Relaxed structures: Fm-3m CsF(100) on Fm-3m NaBr(100)

5 cells of CsF(100) on 5 of NaBr(100), with [03-1] along [01-3]; the film is strained by −1.0% and −1.0% in the plane and +0.7% along its normal. The learned potential PET-MAD placed the film on the substrate, for up to three pairs of terminations. DFT then relaxed up to 6 Å on each side of the interface, with the rest of the substrate held and the rest of the film rigid, and the same atoms of each slab alone.

The interface (35 Br, 35 Cs, 35 F and 35 Na atoms), relaxed in r2SCAN+rVV10:
140
Lattice="4.165 8.3299 0 -8.3299 4.165 0 0 0 53.76" pbc="T T F"
Br -2.081 2.077 7.189
Br -6.246 6.242 7.189
Br -2.081 6.242 7.189
Br 2.084 6.242 7.189
Br -2.081 10.407 7.189
Na -4.162 4.162 7.319
Na 0.003 4.162 7.319
Na -4.162 8.327 7.319
Na 0.003 8.327 7.319
Na -4.162 12.492 7.319
Na -2.074 2.085 10.18
Br -4.165 4.162 10.217
Br 0 4.162 10.217
Na -6.239 6.25 10.18
Na -2.074 6.25 10.18
Na 2.091 6.25 10.18
Br -4.165 8.327 10.217
Br 0 8.327 10.217
Na -2.074 10.415 10.18
Br -4.165 12.492 10.217
Na 0 0 13.15
Br -2.083 2.083 13.15
Na -4.165 4.165 13.15
Na 0 4.165 13.15
Br -6.247 6.247 13.15
Br -2.083 6.247 13.15
Br 2.083 6.247 13.15
Na -4.165 8.33 13.15
Na 0 8.33 13.15
Br -2.083 10.412 13.15
Br 0 0 16.095
Na -2.083 2.083 16.095
Br -4.165 4.165 16.095
Br 0 4.165 16.095
Na -6.247 6.247 16.095
Na -2.083 6.247 16.095
Na 2.083 6.247 16.095
Br -4.165 8.33 16.095
Br 0 8.33 16.095
Na -2.083 10.412 16.095
Na 0 0 19.04
Br -2.083 2.083 19.04
Na -4.165 4.165 19.04
Na 0 4.165 19.04
Br -6.247 6.247 19.04
Br -2.083 6.247 19.04
Br 2.083 6.247 19.04
Na -4.165 8.33 19.04
Na 0 8.33 19.04
Br -2.083 10.412 19.04
Na -2.05 2.116 22.034
Br -4.172 4.176 21.964
Br 0.006 4.162 22.048
Na -2.04 6.218 22.036
Na 2.061 6.209 22.033
Na -6.277 6.272 22.03
Br -4.145 8.314 21.962
Br 0.019 8.341 21.966
Br 4.157 8.314 21.961
Na -2.076 10.41 21.962
Na -4.166 4.171 24.796
Na -4.143 8.318 24.79
Na 0.019 8.337 24.799
Na -4.164 12.479 24.788
Br -2.073 10.409 24.931
Br -6.23 6.221 25.042
Br 2.113 6.25 25.046
Br -2.091 2.073 25.05
Br -2.077 6.261 25.054
Na 0.02 4.151 25.589
F 0.042 4.121 27.784
Cs -0.362 1.182 28.435
Cs -2.882 4.521 28.441
Cs -5.352 7.866 28.442
Cs 0.459 7.04 28.454
Cs -2.032 10.357 28.584
F -5.76 4.947 28.662
F -2.476 7.441 28.677
F 0.884 9.916 28.67
F -4.951 10.798 28.67
F -0.33 1.24 31.437
F -2.805 4.502 31.441
F 0.457 6.975 31.449
F -5.401 7.879 31.443
Cs 0.062 4.107 31.457
Cs -5.738 4.94 31.517
Cs -2.467 7.442 31.524
Cs 0.896 9.909 31.521
F -2.018 10.357 31.548
Cs -4.933 10.802 31.521
Cs -0.356 1.189 34.488
F 0.061 4.104 34.488
Cs -2.854 4.521 34.488
F -5.77 4.938 34.488
Cs 0.477 7.02 34.488
F -2.438 7.436 34.488
Cs -5.354 7.853 34.488
F 0.894 9.935 34.488
Cs -2.022 10.352 34.488
F -4.937 10.768 34.488
F -0.356 1.189 37.484
Cs 0.061 4.104 37.484
F -2.854 4.521 37.484
Cs -5.77 4.938 37.484
F 0.477 7.02 37.484
Cs -2.438 7.436 37.484
F -5.354 7.853 37.484
Cs 0.894 9.935 37.484
F -2.022 10.352 37.484
Cs -4.937 10.768 37.484
Cs -0.356 1.189 40.48
F 0.061 4.104 40.48
Cs -2.854 4.521 40.48
F -5.77 4.938 40.48
Cs 0.477 7.02 40.48
F -2.438 7.436 40.48
Cs -5.354 7.853 40.48
F 0.894 9.935 40.48
Cs -2.022 10.352 40.48
F -4.937 10.768 40.48
Cs 0.068 4.112 43.484
Cs -5.762 4.944 43.484
Cs -2.43 7.443 43.484
Cs 0.902 9.943 43.484
Cs -4.929 10.775 43.484
F -0.357 1.196 43.557
F -2.856 4.528 43.557
F 0.476 7.027 43.557
F -5.355 7.86 43.557
F -2.023 10.359 43.557
F 0.057 4.104 46.397
F -5.774 4.937 46.397
F -2.442 7.436 46.397
F 0.889 9.935 46.397
F -4.941 10.768 46.397
Cs -0.356 1.189 46.516
Cs -2.855 4.521 46.516
Cs 0.477 7.02 46.516
Cs -5.354 7.853 46.516
Cs -2.022 10.352 46.516

The strained slab of Fm-3m CsF(100) alone (35 Cs and 35 F atoms), relaxed in r2SCAN+rVV10:
70
Lattice="4.165 8.3299 0 -8.3299 4.165 0 0 0 32" pbc="T T F"
Cs -2.872 4.501 6.949
Cs -0.362 1.174 6.975
Cs 0.466 6.998 6.97
Cs -5.364 7.85 6.964
Cs -2.028 10.33 6.988
F 0.044 4.083 7.09
F -5.782 4.925 7.084
F -2.455 7.416 7.092
F 0.878 9.913 7.084
F -4.949 10.758 7.097
F -0.368 1.194 9.938
F -2.868 4.525 9.92
F 0.464 7.027 9.931
F -5.369 7.863 9.926
F -2.03 10.359 9.937
Cs 0.05 4.103 10.018
Cs -5.773 4.947 10.008
Cs -2.446 7.433 10.019
Cs 0.893 9.935 10.011
Cs -4.94 10.776 10.023
Cs -0.357 1.177 13.023
F 0.06 4.093 13.023
Cs -2.856 4.509 13.023
F -5.771 4.926 13.023
Cs 0.476 7.008 13.023
F -2.439 7.425 13.023
Cs -5.354 7.841 13.023
F 0.893 9.924 13.023
Cs -2.023 10.34 13.023
F -4.938 10.757 13.023
F -0.357 1.177 16.019
Cs 0.06 4.093 16.019
F -2.856 4.509 16.019
Cs -5.771 4.926 16.019
F 0.476 7.008 16.019
Cs -2.439 7.425 16.019
F -5.354 7.841 16.019
Cs 0.893 9.924 16.019
F -2.023 10.34 16.019
Cs -4.938 10.757 16.019
Cs -0.357 1.177 19.015
F 0.06 4.093 19.015
Cs -2.856 4.509 19.015
F -5.771 4.926 19.015
Cs 0.476 7.008 19.015
F -2.439 7.425 19.015
Cs -5.354 7.841 19.015
F 0.893 9.924 19.015
Cs -2.023 10.34 19.015
F -4.938 10.757 19.015
Cs 0.068 4.1 22.019
Cs -5.763 4.933 22.019
Cs -2.432 7.432 22.019
Cs 0.9 9.931 22.019
Cs -4.93 10.764 22.019
F -0.358 1.184 22.092
F -2.857 4.516 22.092
F 0.475 7.015 22.092
F -5.356 7.848 22.092
F -2.024 10.347 22.092
F 0.055 4.092 24.932
F -5.775 4.925 24.932
F -2.443 7.424 24.932
F 0.889 9.923 24.932
F -4.942 10.756 24.932
Cs -0.357 1.177 25.051
Cs -2.856 4.509 25.051
Cs 0.476 7.008 25.051
Cs -5.355 7.841 25.051
Cs -2.023 10.34 25.051
